Relaxed structures from a DFT study of an adlayer of Cp on Sc/Si-terminated ScSi(010) (axes c < a < b)

They can include metastable forms and reference structures, such as a clean host or a free molecule. Learned potentials proposed many of the starting structures, and made any amorphous part.

A slab (C15H15Sc32Si32), relaxed in rev-vdW-DF2 with the first 32 atoms held:
94
Lattice="10.8048 0 0 -0.896 10.7675 0 0 0 27.5" pbc="T T F"
Sc 0.619 0.673 6
Sc 6.022 0.673 6
Sc 3.096 3.365 6
Sc 8.499 3.365 6
Sc 0.171 6.057 6
Sc 5.574 6.057 6
Sc 2.648 8.749 6
Sc 8.051 8.749 6
Si 3.321 0.673 6.562
Si 8.723 0.673 6.562
Si 0.395 3.365 6.562
Si 5.798 3.365 6.562
Si 2.873 6.057 6.562
Si 8.275 6.057 6.562
Si -0.053 8.749 6.562
Si 5.35 8.749 6.562
Si 4.559 2.019 8.182
Si 9.961 2.019 8.182
Si 1.634 4.711 8.182
Si 7.036 4.711 8.182
Si 4.111 7.403 8.182
Si 9.514 7.403 8.182
Si 1.186 10.095 8.182
Si 6.588 10.095 8.182
Sc 1.858 2.019 8.744
Sc 7.26 2.019 8.744
Sc 4.335 4.711 8.744
Sc 9.738 4.711 8.744
Sc 1.41 7.403 8.744
Sc 6.812 7.403 8.744
Sc 3.887 10.095 8.744
Sc 9.289 10.095 8.744
Sc 4.551 2.02 10.908
Sc 9.975 2.028 10.942
Sc 1.173 10.089 10.939
Sc 6.597 10.093 10.907
Sc 1.637 4.704 10.96
Sc 7.029 4.736 10.956
Sc 4.106 7.375 10.955
Sc 9.501 7.415 10.954
Si 1.864 2.008 11.51
Si 7.278 2.05 11.458
Si 4.34 4.705 11.536
Si 9.726 4.728 11.504
Si 1.411 7.391 11.52
Si 3.87 10.063 11.457
Si 9.284 10.109 11.511
Si 6.798 7.405 11.552
Si 6.022 0.674 12.93
Si 3.126 3.327 13.117
Si 8.512 3.389 13.122
Si 0.14 6.064 13.101
Si 5.545 6.054 13.139
Si 2.648 8.731 13.142
Si 8.033 8.783 13.119
Si 0.62 0.678 13.207
Sc 3.41 0.651 13.632
Sc 0.419 3.386 13.609
Sc -0.063 8.745 13.6
Sc 8.627 0.698 13.658
Sc 5.835 3.266 13.685
Sc 5.332 8.857 13.673
Sc 2.831 5.98 13.979
Sc 8.237 6.108 13.988
C 7.388 0.297 15.962
C 5.56 1.695 16.039
C 6.982 1.656 15.987
C 5.317 10.257 16.008
C 5.09 0.352 16.055
H 7.656 2.501 16.108
H 0.517 5.028 16.074
C 1.539 5.395 16.104
H 5.958 6.981 16.12
H 4.059 0.03 16.242
H 2.728 3.51 16.185
H 6.702 4.395 16.239
C 2.703 4.597 16.185
C 7.369 5.252 16.177
C 6.979 6.619 16.15
C 1.935 6.759 16.176
C 8.147 7.404 16.228
H 1.294 7.637 16.207
H 5.308 9.19 16.248
H 7.51 10.704 16.153
H 4.945 2.572 16.259
C 8.782 5.2 16.279
C 3.82 5.454 16.291
C 9.261 6.534 16.3
C 3.344 6.792 16.294
H 8.187 8.49 16.252
H 9.37 4.291 16.384
H 4.848 5.144 16.426
H -0.516 6.841 16.437
H 3.931 7.693 16.448

A slab (C15H15Sc32Si32), relaxed in rev-vdW-DF2 with the first 32 atoms held:
94
Lattice="10.8048 0 0 -0.896 10.7675 0 0 0 27.5" pbc="T T F"
Sc 0.619 0.673 6
Sc 6.022 0.673 6
Sc 3.096 3.365 6
Sc 8.499 3.365 6
Sc 0.171 6.057 6
Sc 5.574 6.057 6
Sc 2.648 8.749 6
Sc 8.051 8.749 6
Si 3.321 0.673 6.562
Si 8.723 0.673 6.562
Si 0.395 3.365 6.562
Si 5.798 3.365 6.562
Si 2.873 6.057 6.562
Si 8.275 6.057 6.562
Si -0.053 8.749 6.562
Si 5.35 8.749 6.562
Si 4.559 2.019 8.182
Si 9.961 2.019 8.182
Si 1.634 4.711 8.182
Si 7.036 4.711 8.182
Si 4.111 7.403 8.182
Si 9.514 7.403 8.182
Si 1.186 10.095 8.182
Si 6.588 10.095 8.182
Sc 1.858 2.019 8.744
Sc 7.26 2.019 8.744
Sc 4.335 4.711 8.744
Sc 9.738 4.711 8.744
Sc 1.41 7.403 8.744
Sc 6.812 7.403 8.744
Sc 3.887 10.095 8.744
Sc 9.289 10.095 8.744
Sc 4.1 7.407 10.934
Sc 9.527 7.386 10.912
Sc 1.206 10.088 10.935
Sc 6.582 10.107 10.915
Sc 4.569 2.017 10.961
Sc 9.953 2.033 10.956
Sc 1.622 4.709 10.952
Sc 7.038 4.691 10.953
Si 6.801 7.383 11.449
Si 9.31 10.108 11.449
Si 1.853 2.022 11.5
Si 7.263 2.021 11.548
Si 4.336 4.704 11.514
Si 9.73 4.701 11.549
Si 1.407 7.401 11.519
Si 3.901 10.095 11.525
Si 8.054 8.75 12.939
Si 0.639 0.653 13.096
Si 3.072 3.363 13.097
Si 8.478 3.369 13.141
Si 0.167 6.046 13.133
Si 5.57 6.075 13.11
Si 6.05 0.668 13.162
Si 2.651 8.747 13.208
Sc 3.341 0.688 13.606
Sc 2.868 6.046 13.597
Sc 5.438 8.744 13.632
Sc 8.773 0.583 13.672
Sc 8.259 6.162 13.681
Sc -0.144 8.737 13.656
Sc 0.365 3.308 13.985
Sc 5.764 3.401 13.975
C 7.891 7.466 16.005
C 9.271 7.813 15.956
C 9.363 9.227 15.995
C 4.93 2.455 16.138
C 4.485 3.806 16.138
H 3.461 4.151 16.106
H 10.112 7.129 16.075
C 7.139 8.669 16.091
H -0.512 9.783 16.136
C 8.044 9.758 16.084
H 0.276 0.921 16.242
H 4.312 1.556 16.181
C 0.263 2.002 16.213
C 6.344 2.466 16.245
H 8.891 2.47 16.159
C 9.917 2.818 16.162
C 10.338 4.173 16.195
C 5.615 4.638 16.232
H 9.698 5.048 16.245
H 7.492 6.467 16.192
H 8.687 0.025 16.335
H 6.966 1.578 16.332
C 1.397 2.836 16.27
C 6.767 3.818 16.294
C 0.95 4.185 16.261
H 5.586 5.723 16.267
H 6.065 8.734 16.303
H 2.415 2.49 16.38
H 7.784 4.165 16.435
H 1.561 5.08 16.386

A slab (C20H20Sc32Si32), relaxed in rev-vdW-DF2 with the first 32 atoms held:
104
Lattice="10.8048 0 0 -0.896 10.7675 0 0 0 27.5" pbc="T T F"
Sc 0.619 0.673 6
Sc 6.022 0.673 6
Sc 3.096 3.365 6
Sc 8.499 3.365 6
Sc 0.171 6.057 6
Sc 5.574 6.057 6
Sc 2.648 8.749 6
Sc 8.051 8.749 6
Si 3.321 0.673 6.562
Si 8.723 0.673 6.562
Si 0.395 3.365 6.562
Si 5.798 3.365 6.562
Si 2.873 6.057 6.562
Si 8.275 6.057 6.562
Si -0.053 8.749 6.562
Si 5.35 8.749 6.562
Si 4.559 2.019 8.182
Si 9.961 2.019 8.182
Si 1.634 4.711 8.182
Si 7.036 4.711 8.182
Si 4.111 7.403 8.182
Si 9.514 7.403 8.182
Si 1.186 10.095 8.182
Si 6.588 10.095 8.182
Sc 1.858 2.019 8.744
Sc 7.26 2.019 8.744
Sc 4.335 4.711 8.744
Sc 9.738 4.711 8.744
Sc 1.41 7.403 8.744
Sc 6.812 7.403 8.744
Sc 3.887 10.095 8.744
Sc 9.289 10.095 8.744
Sc 4.571 2.018 10.939
Sc 9.973 2.028 10.937
Sc 7.043 4.703 10.943
Sc 9.507 7.409 10.943
Sc 1.175 10.095 10.939
Sc 6.577 10.084 10.937
Sc 1.642 4.715 10.953
Sc 4.103 7.398 10.953
Si 1.865 2.025 11.507
Si 7.263 2.019 11.517
Si 4.351 4.701 11.494
Si 9.749 4.715 11.503
Si 1.394 7.411 11.494
Si 6.801 7.397 11.503
Si 3.881 10.087 11.506
Si 9.287 10.094 11.517
Si 0.622 0.692 13.097
Si 6.019 0.652 13.097
Si 3.141 3.361 13.088
Si 8.535 3.368 13.093
Si 5.58 6.028 13.094
Si 0.166 6.084 13.094
Si 8.016 8.744 13.093
Si 2.605 8.752 13.088
Sc 3.321 0.673 13.614
Sc 8.723 0.672 13.592
Sc 2.873 6.056 13.622
Sc 8.275 6.056 13.62
Sc 5.845 3.343 13.994
Sc 0.449 3.397 13.957
Sc 5.296 8.714 13.956
Sc -0.099 8.768 13.994
H 2.915 3.909 15.917
H 2.832 8.195 15.916
H 0.055 0.351 16.018
H 6.586 0.992 16.017
H 8.319 3.007 15.97
C 1.855 3.756 16.046
H 1.017 5.824 15.956
H 4.732 6.284 15.954
C 3.892 8.35 16.045
H 8.231 9.104 15.969
C 6.337 2.037 16.119
C 7.255 3.102 16.101
C 0.861 4.758 16.055
C 4.887 7.35 16.054
C 9.296 9.008 16.101
C -0.591 10.072 16.12
C 1.226 2.504 16.214
C 10.41 4.131 16.236
C 6.141 7.978 16.235
C 4.518 9.604 16.214
H 1.728 1.545 16.314
C 5.037 2.574 16.297
C -0.168 2.735 16.34
C 6.538 4.313 16.264
C 10.011 7.797 16.263
C 5.913 9.375 16.34
C 0.708 9.535 16.298
H 4.015 10.561 16.315
C 5.168 3.981 16.407
H 9.457 4.634 16.369
H 6.961 5.309 16.388
H 9.589 6.801 16.387
H 7.095 7.476 16.368
C 0.577 8.128 16.407
H 4.116 2.014 16.454
H 1.63 10.095 16.454
H 9.89 1.99 16.607
H 6.658 10.12 16.607
H 4.386 4.662 16.719
H 1.359 7.447 16.718

A slab (C20H20Sc32Si32), relaxed in rev-vdW-DF2 with the first 32 atoms held:
104
Lattice="10.8048 0 0 -0.896 10.7675 0 0 0 27.5" pbc="T T F"
Sc 0.619 0.673 6
Sc 6.022 0.673 6
Sc 3.096 3.365 6
Sc 8.499 3.365 6
Sc 0.171 6.057 6
Sc 5.574 6.057 6
Sc 2.648 8.749 6
Sc 8.051 8.749 6
Si 3.321 0.673 6.562
Si 8.723 0.673 6.562
Si 0.395 3.365 6.562
Si 5.798 3.365 6.562
Si 2.873 6.057 6.562
Si 8.275 6.057 6.562
Si -0.053 8.749 6.562
Si 5.35 8.749 6.562
Si 4.559 2.019 8.182
Si 9.961 2.019 8.182
Si 1.634 4.711 8.182
Si 7.036 4.711 8.182
Si 4.111 7.403 8.182
Si 9.514 7.403 8.182
Si 1.186 10.095 8.182
Si 6.588 10.095 8.182
Sc 1.858 2.019 8.744
Sc 7.26 2.019 8.744
Sc 4.335 4.711 8.744
Sc 9.738 4.711 8.744
Sc 1.41 7.403 8.744
Sc 6.812 7.403 8.744
Sc 3.887 10.095 8.744
Sc 9.289 10.095 8.744
Sc 4.571 2.029 10.938
Sc 9.973 2.018 10.939
Sc 1.64 4.704 10.943
Sc 4.105 7.41 10.943
Sc 1.174 10.085 10.938
Sc 6.577 10.095 10.939
Sc 7.044 4.715 10.953
Sc 9.505 7.398 10.953
Si 1.861 2.019 11.517
Si 7.267 2.026 11.507
Si 4.347 4.716 11.503
Si 9.754 4.702 11.494
Si 1.398 7.398 11.503
Si 6.796 7.412 11.494
Si 3.884 10.094 11.517
Si 9.283 10.088 11.507
Si 0.616 0.652 13.098
Si 6.025 0.693 13.098
Si 3.132 3.369 13.093
Si 8.544 3.361 13.088
Si 0.178 6.028 13.095
Si 5.568 6.085 13.095
Si 2.613 8.745 13.093
Si 8.006 8.753 13.088
Sc 3.321 0.673 13.593
Sc 8.723 0.673 13.614
Sc 2.873 6.057 13.62
Sc 8.275 6.057 13.623
Sc 0.443 3.344 13.996
Sc 5.852 3.399 13.957
Sc -0.107 8.714 13.958
Sc 5.302 8.77 13.996
H 8.318 3.919 15.916
H 8.232 8.194 15.916
H 5.456 0.354 16.018
H 1.185 0.992 16.018
H 2.919 3.006 15.969
C 7.258 3.764 16.045
H 6.416 5.83 15.953
H 10.134 6.283 15.953
C 9.291 8.35 16.045
H 2.826 9.106 15.969
C 0.937 2.038 16.121
C 1.855 3.102 16.102
C 6.263 4.763 16.054
C -0.518 7.35 16.054
C 3.89 9.011 16.102
C 4.808 10.075 16.121
C 6.632 2.51 16.215
C 5.009 4.135 16.237
C 0.736 7.978 16.237
C 9.918 9.603 16.215
H 7.135 1.552 16.317
C 10.442 2.575 16.301
C 5.238 2.739 16.343
C 1.139 4.313 16.266
C 4.606 7.8 16.266
C 0.508 9.374 16.343
C 6.107 9.538 16.301
H 9.415 10.561 16.317
C -0.231 3.982 16.411
H 4.055 4.637 16.371
H 1.562 5.309 16.39
H 4.183 6.804 16.39
H 1.69 7.476 16.371
C 5.976 8.131 16.411
H 9.521 2.016 16.458
H 7.029 10.098 16.458
H 4.492 1.993 16.612
H 1.253 10.12 16.612
H 9.792 4.663 16.724
H 6.758 7.45 16.724

A slab (C20H20Sc32Si32), relaxed in rev-vdW-DF2 with the first 32 atoms held:
104
Lattice="10.8048 0 0 -0.896 10.7675 0 0 0 27.5" pbc="T T F"
Sc 0.619 0.673 6
Sc 6.022 0.673 6
Sc 3.096 3.365 6
Sc 8.499 3.365 6
Sc 0.171 6.057 6
Sc 5.574 6.057 6
Sc 2.648 8.749 6
Sc 8.051 8.749 6
Si 3.321 0.673 6.562
Si 8.723 0.673 6.562
Si 0.395 3.365 6.562
Si 5.798 3.365 6.562
Si 2.873 6.057 6.562
Si 8.275 6.057 6.562
Si -0.053 8.749 6.562
Si 5.35 8.749 6.562
Si 4.559 2.019 8.182
Si 9.961 2.019 8.182
Si 1.634 4.711 8.182
Si 7.036 4.711 8.182
Si 4.111 7.403 8.182
Si 9.514 7.403 8.182
Si 1.186 10.095 8.182
Si 6.588 10.095 8.182
Sc 1.858 2.019 8.744
Sc 7.26 2.019 8.744
Sc 4.335 4.711 8.744
Sc 9.738 4.711 8.744
Sc 1.41 7.403 8.744
Sc 6.812 7.403 8.744
Sc 3.887 10.095 8.744
Sc 9.289 10.095 8.744
Sc 4.558 2.046 10.934
Sc 1.623 4.681 10.934
Sc 4.11 7.431 10.936
Sc 1.175 10.063 10.936
Sc 9.956 1.994 10.955
Sc 7.031 4.736 10.956
Sc 9.51 7.376 10.954
Sc 6.579 10.121 10.953
Si 1.852 1.996 11.518
Si 7.255 2.054 11.489
Si 4.33 4.73 11.521
Si 9.731 4.675 11.49
Si 1.404 7.382 11.521
Si 6.808 7.436 11.48
Si 3.88 10.111 11.526
Si 9.28 10.06 11.482
Si 0.626 0.56 13.069
Si 6 0.781 13.076
Si 3.086 3.362 13.112
Si 8.489 3.367 13.112
Si 0.184 5.947 13.074
Si 5.557 6.17 13.07
Si 2.636 8.746 13.124
Si 8.037 8.751 13.098
Sc 3.317 0.668 13.604
Sc 8.722 0.679 13.647
Sc 2.865 6.057 13.603
Sc 8.268 6.057 13.65
Sc 0.389 3.184 13.983
Sc 5.777 3.541 13.98
Sc -0.086 8.571 13.988
Sc 5.347 8.922 13.992
H 10.312 5.893 15.843
H 0.947 0.566 15.867
H 6.575 0.82 15.864
H 5.19 6.152 15.856
C 0.662 1.594 16.028
C 10.145 2.107 16.038
C 5.467 5.123 16.02
C -0.353 6.954 16.003
C 5.542 10.526 16.021
H 9.226 1.513 16.064
C 6.787 4.606 16.055
H 7.707 5.197 16.091
H 1.876 7.134 16.133
C 0.896 7.61 16.124
H 8.364 7.719 16.144
C 9.431 7.915 16.143
C 4.296 9.86 16.108
H 3.312 10.327 16.096
C 1.552 2.654 16.235
C 4.571 4.066 16.212
C 6.566 9.572 16.184
H 7.631 9.779 16.215
H 2.627 2.546 16.299
C 6.694 3.209 16.316
C 10.229 3.504 16.303
H 3.494 4.177 16.253
C 5.32 2.872 16.395
C 0.795 3.846 16.407
C 5.962 8.309 16.398
C 4.556 8.486 16.355
C 0.641 8.985 16.371
C -0.764 9.174 16.376
H 7.529 2.55 16.52
H 9.388 4.159 16.493
H 3.812 7.727 16.582
H 1.386 9.736 16.62
H 9.529 10.092 16.638
H 4.918 1.896 16.656
H 1.188 4.824 16.674
H 6.476 7.395 16.674

A slab (C20H20Sc32Si32), relaxed in rev-vdW-DF2 with the first 32 atoms held:
104
Lattice="10.8048 0 0 -0.896 10.7675 0 0 0 27.5" pbc="T T F"
Sc 0.619 0.673 6
Sc 6.022 0.673 6
Sc 3.096 3.365 6
Sc 8.499 3.365 6
Sc 0.171 6.057 6
Sc 5.574 6.057 6
Sc 2.648 8.749 6
Sc 8.051 8.749 6
Si 3.321 0.673 6.562
Si 8.723 0.673 6.562
Si 0.395 3.365 6.562
Si 5.798 3.365 6.562
Si 2.873 6.057 6.562
Si 8.275 6.057 6.562
Si -0.053 8.749 6.562
Si 5.35 8.749 6.562
Si 4.559 2.019 8.182
Si 9.961 2.019 8.182
Si 1.634 4.711 8.182
Si 7.036 4.711 8.182
Si 4.111 7.403 8.182
Si 9.514 7.403 8.182
Si 1.186 10.095 8.182
Si 6.588 10.095 8.182
Sc 1.858 2.019 8.744
Sc 7.26 2.019 8.744
Sc 4.335 4.711 8.744
Sc 9.738 4.711 8.744
Sc 1.41 7.403 8.744
Sc 6.812 7.403 8.744
Sc 3.887 10.095 8.744
Sc 9.289 10.095 8.744
Sc 1.633 4.704 10.921
Sc 7.033 4.709 10.912
Sc 4.115 7.41 10.928
Sc 9.517 7.42 10.926
Sc 4.546 2.009 10.958
Sc 9.955 2.013 10.958
Sc 1.177 10.103 10.961
Sc 6.582 10.104 10.959
Si 1.846 2.012 11.535
Si 7.248 2.014 11.521
Si 4.326 4.704 11.484
Si 9.731 4.713 11.476
Si 1.415 7.412 11.481
Si 6.821 7.413 11.489
Si 3.881 10.1 11.533
Si 9.283 10.105 11.537
Si 0.2 6.043 13.033
Si 5.605 6.038 13.043
Si 0.62 0.66 13.134
Si 6.028 0.662 13.127
Si 3.068 3.379 13.116
Si 8.47 3.396 13.086
Si 2.627 8.757 13.099
Si 8.03 8.775 13.111
Sc 5.758 3.389 13.645
Sc 0.345 3.404 13.673
Sc 2.919 6.073 13.68
Sc 8.329 6.079 13.678
Sc -0.07 8.642 13.733
Sc 5.333 8.647 13.724
Sc 3.317 0.694 13.985
Sc 8.724 0.763 13.995
H 2.822 7.317 15.797
C 3.831 6.907 15.875
C 9.5 7.234 15.949
H 8.736 8.008 15.913
C 9.258 5.833 16.013
H 5.592 0.029 16.126
C 9.969 1.448 16.105
C 4.165 1.748 16.099
H 0.173 1.852 16.084
H 4.812 2.628 16.123
H 8.68 3.273 16.141
H 8.269 5.364 16.07
C 4.184 5.564 16.149
C 4.999 7.715 16.054
C 9.632 0.071 16.218
C 4.574 0.389 16.156
C 2.75 1.779 16.213
C 8.77 2.195 16.165
H 3.501 4.713 16.186
C 0.08 7.445 16.2
H 4.963 8.793 16.24
C 2.295 0.444 16.323
C 7.696 1.295 16.293
H 2.146 2.683 16.274
C -0.318 5.192 16.335
H 9.426 10.005 16.296
C 2.527 10.356 16.287
C 7.329 10.744 16.332
H 6.664 1.587 16.433
H 0.544 8.412 16.415
H 2.521 9.277 16.396
H 1.274 0.129 16.486
C 5.559 5.535 16.491
C 0.669 6.179 16.464
C 6.051 6.855 16.455
H 6.778 9.824 16.513
H -0.195 4.142 16.6
H 6.115 4.658 16.829
H 1.68 6.002 16.817
H 7.037 7.174 16.78

A slab (C25H25Sc32Si32), relaxed in rev-vdW-DF2 with the first 32 atoms held:
114
Lattice="10.8048 0 0 -0.896 10.7675 0 0 0 27.5" pbc="T T F"
Sc 0.619 0.673 6
Sc 6.022 0.673 6
Sc 3.096 3.365 6
Sc 8.499 3.365 6
Sc 0.171 6.057 6
Sc 5.574 6.057 6
Sc 2.648 8.749 6
Sc 8.051 8.749 6
Si 3.321 0.673 6.562
Si 8.723 0.673 6.562
Si 0.395 3.365 6.562
Si 5.798 3.365 6.562
Si 2.873 6.057 6.562
Si 8.275 6.057 6.562
Si -0.053 8.749 6.562
Si 5.35 8.749 6.562
Si 4.559 2.019 8.182
Si 9.961 2.019 8.182
Si 1.634 4.711 8.182
Si 7.036 4.711 8.182
Si 4.111 7.403 8.182
Si 9.514 7.403 8.182
Si 1.186 10.095 8.182
Si 6.588 10.095 8.182
Sc 1.858 2.019 8.744
Sc 7.26 2.019 8.744
Sc 4.335 4.711 8.744
Sc 9.738 4.711 8.744
Sc 1.41 7.403 8.744
Sc 6.812 7.403 8.744
Sc 3.887 10.095 8.744
Sc 9.289 10.095 8.744
Sc 9.967 2.035 10.939
Sc 7.008 4.709 10.941
Sc 9.526 7.402 10.894
Sc 4.562 2.011 10.989
Sc 1.614 4.708 10.97
Sc 4.113 7.413 10.956
Sc 1.239 10.111 10.953
Sc 6.609 10.104 10.957
Si 9.332 10.113 11.419
Si 1.875 2.042 11.523
Si 7.254 2.002 11.527
Si 4.301 4.712 11.527
Si 9.717 4.719 11.461
Si 1.43 7.409 11.52
Si 6.806 7.407 11.492
Si 3.932 10.094 11.56
Si 0.594 0.689 13.03
Si 8.509 3.376 13.041
Si 8.157 8.749 12.972
Si 3.094 3.37 13.147
Si 0.088 6.068 13.065
Si 5.489 6.117 13.069
Si 2.733 8.711 13.117
Si 6.046 0.66 13.182
Sc 0.028 8.798 13.6
Sc 8.18 6.05 13.651
Sc 8.792 0.673 13.797
Sc 5.897 3.422 13.794
Sc 0.332 3.362 13.868
Sc 3.211 0.618 13.957
Sc 2.664 6.05 14.038
Sc 5.671 8.739 14.075
H 6.132 5.253 15.311
H 8.171 1.832 15.633
H 9.495 3.956 15.609
H 8.406 9.905 15.591
H 5.032 2.786 15.68
H 8.126 7.269 15.811
C 7.454 9.403 15.783
H 0.126 9.677 15.821
C 0.996 10.35 15.824
H -0.084 5.481 15.886
C 7.302 7.989 15.893
C 1.766 0.986 16.011
H 0.83 1.529 15.983
H 1.826 3.584 15.968
C 6.561 4.467 15.951
C 1.991 4.654 16.01
C 0.981 5.644 15.993
H 2.769 9.01 15.973
C 9.198 1.804 16.051
C 9.89 3.081 16.14
C 2.354 10 16.052
C 5.934 3.184 16.176
C 1.581 6.891 16.241
C 6.26 10.008 16.232
H 6.987 0.307 16.346
C 3.961 0.415 16.326
C 3.038 1.493 16.324
C 3.226 5.287 16.32
C 6.02 7.735 16.424
H 1.05 7.827 16.386
H 5.021 0.498 16.52
H 4.176 4.793 16.502
C 2.962 6.665 16.469
H 3.277 2.514 16.599
C 5.369 8.978 16.604
H 5.64 6.757 16.697
H 3.672 7.404 16.797
C 7.374 4.727 17.085
H 4.405 9.139 17.07
C 9.506 1.107 17.26
H 7.977 5.618 17.258
C 6.364 2.714 17.432
C -0.245 3.122 17.382
H 9.139 0.13 17.561
H 0.342 3.947 17.777
H 6.055 1.788 17.915
C 10.352 1.899 18.041
C 7.257 3.655 17.977
H 7.809 3.538 18.907
H -0.014 1.609 18.995

A slab (C25H25Sc32Si32), relaxed in rev-vdW-DF2 with the first 32 atoms held:
114
Lattice="10.8048 0 0 -0.896 10.7675 0 0 0 27.5" pbc="T T F"
Sc 0.619 0.673 6
Sc 6.022 0.673 6
Sc 3.096 3.365 6
Sc 8.499 3.365 6
Sc 0.171 6.057 6
Sc 5.574 6.057 6
Sc 2.648 8.749 6
Sc 8.051 8.749 6
Si 3.321 0.673 6.562
Si 8.723 0.673 6.562
Si 0.395 3.365 6.562
Si 5.798 3.365 6.562
Si 2.873 6.057 6.562
Si 8.275 6.057 6.562
Si -0.053 8.749 6.562
Si 5.35 8.749 6.562
Si 4.559 2.019 8.182
Si 9.961 2.019 8.182
Si 1.634 4.711 8.182
Si 7.036 4.711 8.182
Si 4.111 7.403 8.182
Si 9.514 7.403 8.182
Si 1.186 10.095 8.182
Si 6.588 10.095 8.182
Sc 1.858 2.019 8.744
Sc 7.26 2.019 8.744
Sc 4.335 4.711 8.744
Sc 9.738 4.711 8.744
Sc 1.41 7.403 8.744
Sc 6.812 7.403 8.744
Sc 3.887 10.095 8.744
Sc 9.289 10.095 8.744
Sc 1.627 4.691 10.926
Sc 4.134 7.408 10.944
Sc 9.508 7.401 10.906
Sc 1.208 10.109 10.948
Sc 4.547 2.022 10.979
Sc 9.956 2.002 10.951
Sc 7.007 4.718 10.956
Sc 6.6 10.108 10.971
Si 9.71 4.686 11.447
Si 1.859 2.029 11.529
Si 7.238 2.022 11.51
Si 1.435 7.412 11.453
Si 6.817 7.414 11.518
Si 3.908 10.1 11.54
Si 9.303 10.086 11.481
Si 4.309 4.71 11.557
Si 0.157 6.04 12.926
Si 0.63 0.654 13.054
Si 6.02 0.701 13.12
Si 8.482 3.369 13.063
Si 5.564 6.091 13.095
Si 2.69 8.727 13.096
Si 8.107 8.752 13.089
Si 3.048 3.354 13.177
Sc 8.338 6.035 13.699
Sc 2.759 6.074 13.69
Sc 0.023 8.659 13.672
Sc 8.757 0.7 13.837
Sc 0.278 3.403 13.828
Sc 3.301 0.593 13.927
Sc 5.803 3.438 13.941
Sc 5.451 8.746 13.955
H 0.786 1.962 15.499
H 9.138 10.684 15.54
H 0.435 10.36 15.552
H 2.646 1.878 15.757
H 7.114 0.366 15.92
C 6.78 4.537 15.937
C 10.141 5.302 15.937
C 9.606 6.61 15.887
C 1.09 6.788 15.904
C -0.121 7.533 15.867
C 5.376 4.751 16.04
H 7.548 5.305 15.958
C 0.758 5.41 15.96
H 4.863 5.704 16.008
C 5.932 10.089 15.971
C 9.771 0.841 16.09
C -0.152 2 16.067
C 7.03 3.152 16.108
H 9.583 4.388 16.118
H 8.584 6.909 16.133
H 2.069 7.24 16.072
H -0.234 8.583 16.149
C 6.827 8.998 16.105
H 7.91 9.056 16.133
C 4.608 9.598 16.094
H 3.697 10.186 16.125
H 8.008 2.681 16.16
C 4.767 3.505 16.231
H 1.459 4.6 16.179
C 1.296 10.485 16.215
C 2.864 0.979 16.348
C 5.785 2.512 16.268
C 6.063 7.833 16.288
C 4.692 8.2 16.282
H 3.706 3.353 16.385
H 5.616 1.464 16.465
H 6.455 6.854 16.521
H 3.861 7.547 16.536
C 10.555 2.616 17.334
C 9.175 0.805 17.38
C 1.543 9.751 17.403
C 3.465 1.006 17.632
H 0.309 3.483 17.678
H 1.175 8.761 17.652
H 8.478 0.059 17.751
H 4.032 1.825 18.064
C 9.625 1.91 18.113
C 2.317 10.547 18.261
H 9.312 2.171 19.122
H 2.687 10.25 19.24

A slab (C25H25Sc32Si32), relaxed in rev-vdW-DF2 with the first 32 atoms held:
114
Lattice="10.8048 0 0 -0.896 10.7675 0 0 0 27.5" pbc="T T F"
Sc 0.619 0.673 6
Sc 6.022 0.673 6
Sc 3.096 3.365 6
Sc 8.499 3.365 6
Sc 0.171 6.057 6
Sc 5.574 6.057 6
Sc 2.648 8.749 6
Sc 8.051 8.749 6
Si 3.321 0.673 6.562
Si 8.723 0.673 6.562
Si 0.395 3.365 6.562
Si 5.798 3.365 6.562
Si 2.873 6.057 6.562
Si 8.275 6.057 6.562
Si -0.053 8.749 6.562
Si 5.35 8.749 6.562
Si 4.559 2.019 8.182
Si 9.961 2.019 8.182
Si 1.634 4.711 8.182
Si 7.036 4.711 8.182
Si 4.111 7.403 8.182
Si 9.514 7.403 8.182
Si 1.186 10.095 8.182
Si 6.588 10.095 8.182
Sc 1.858 2.019 8.744
Sc 7.26 2.019 8.744
Sc 4.335 4.711 8.744
Sc 9.738 4.711 8.744
Sc 1.41 7.403 8.744
Sc 6.812 7.403 8.744
Sc 3.887 10.095 8.744
Sc 9.289 10.095 8.744
Sc 4.564 2.011 10.92
Sc 9.959 2.021 10.925
Sc 1.639 4.718 10.92
Sc 7.054 4.716 10.948
Sc 4.125 7.406 10.94
Sc 9.523 7.416 10.984
Sc 1.181 10.083 10.956
Sc 6.596 10.087 10.967
Si 1.854 2.015 11.459
Si 7.252 2.01 11.499
Si 4.351 4.714 11.459
Si 9.76 4.73 11.52
Si 1.409 7.392 11.507
Si 3.897 10.101 11.502
Si 9.279 10.086 11.541
Si 6.841 7.418 11.565
Si 3.119 3.347 12.986
Si 8.519 3.344 13.029
Si 2.668 8.732 13.04
Si 0.606 0.705 13.065
Si 5.995 0.676 13.129
Si 5.564 6.043 13.068
Si 0.181 6.088 13.134
Si 8.099 8.75 13.202
Sc 3.264 0.697 13.704
Sc 0.496 3.379 13.714
Sc 5.785 3.4 13.739
Sc 2.902 5.97 13.703
Sc 8.711 0.759 13.806
Sc 8.236 5.924 13.932
Sc 5.346 8.706 13.851
Sc 0.099 8.847 14.062
H 3.702 8.443 15.398
H 5.851 10.051 15.531
C 7.125 4.713 15.801
H 7.815 10.697 15.847
H 0.879 0.703 15.913
H 8.886 3.343 15.86
H 6.307 3.997 15.892
C 8.495 4.353 15.917
C 2.226 4.762 15.903
C 1.539 9.857 15.906
H 2.512 10.364 15.866
H 6.321 1.181 16.033
C 1.642 3.46 16.026
C 3.636 4.625 15.998
H 1.666 5.699 15.976
H 4.345 5.449 16.091
C 7.006 6.101 16.077
H 6.088 6.671 16.147
C 4.507 8.353 16.138
C 0.247 10.433 16.051
C 8.575 0.973 16.201
C 2.71 2.541 16.22
C 3.928 3.249 16.194
C 9.221 5.518 16.187
C 1.418 8.469 16.213
C 5.674 9.183 16.18
H 0.595 3.255 16.293
H 10.296 5.545 16.331
C 8.296 6.606 16.291
H 2.225 7.762 16.329
C -0.656 9.41 16.403
H 2.605 1.512 16.55
C 7.244 1.451 16.544
H 4.886 2.818 16.484
H 8.495 7.638 16.534
C 0.083 8.209 16.532
H 9.1 9.545 16.639
H -0.285 7.274 16.92
C 9.434 1.428 17.277
H 10.479 1.175 17.42
C 4.408 7.701 17.391
C 6.262 9.039 17.453
C 7.331 2.206 17.706
H 3.64 6.995 17.7
H 7.12 9.595 17.828
C 8.681 2.193 18.155
H 6.51 2.729 18.196
C 5.49 8.119 18.185
H 9.062 2.709 19.036
H 5.711 7.764 19.19
